Relaxed structures from a DFT study of the fcc Cu(111) / D022 Al3Ta(112) junction

They can include metastable forms and reference structures, such as a clean host or a free molecule. Learned potentials proposed many of the starting structures, and made any amorphous part.

One of the parted halves (45 Al and 15 Ta atoms), relaxed in r2SCAN with the first 24 atoms held:
60
Lattice="7.4957 0 0 -4.1512 11.0142 0 0 0 33" pbc="T T F"
Al 1.421 0.327 23.844
Al 4.194 1.246 23.846
Al -0.529 2.164 23.847
Ta 2.253 3.081 23.846
Al 5.035 3.999 23.844
Al 0.312 4.917 23.846
Al 3.084 5.835 23.847
Ta -1.629 6.753 23.846
Al 1.152 7.67 23.844
Al 3.925 8.588 23.846
Al -0.798 9.507 23.847
Ta 1.984 10.424 23.846
Ta 3.145 0.191 26.127
Al 5.927 1.109 26.125
Al 1.204 2.027 26.127
Al 3.977 2.945 26.128
Ta -0.737 3.863 26.127
Al 2.045 4.78 26.125
Al 4.817 5.698 26.127
Al 0.094 6.617 26.128
Ta 2.876 7.534 26.127
Al -1.838 8.452 26.125
Al 0.935 9.37 26.127
Al -3.788 10.288 26.128
Al 1.746 2.533 16.725
Al -2.135 6.204 16.726
Al 1.478 9.875 16.725
Al 6.45 1.653 16.956
Al 4.582 3.435 16.961
Al 2.569 5.325 16.957
Al 0.7 7.106 16.962
Al -1.313 8.997 16.957
Al -3.182 10.778 16.962
Ta 3.662 0.669 17.089
Ta -0.221 4.339 17.089
Ta 3.393 8.011 17.089
Al 5.414 0.556 19.244
Al 3.473 2.396 19.243
Al 1.532 4.228 19.245
Al -0.409 6.067 19.243
Al -2.35 7.899 19.244
Al 3.204 9.739 19.243
Ta 0.703 1.484 19.255
Al 6.224 3.286 19.277
Ta 4.316 5.155 19.255
Al 2.343 6.959 19.277
Ta 0.434 8.826 19.255
Al -1.539 10.63 19.277
Al 7.158 0.437 21.541
Al 2.446 1.361 21.55
Al 0.506 3.199 21.548
Al 3.276 4.108 21.541
Al -1.437 5.032 21.55
Al 4.12 6.87 21.548
Al -0.608 7.778 21.541
Al 2.177 8.704 21.55
Al 0.238 10.541 21.548
Ta 5.223 2.279 21.567
Ta 1.341 5.951 21.567
Ta -2.541 9.622 21.567
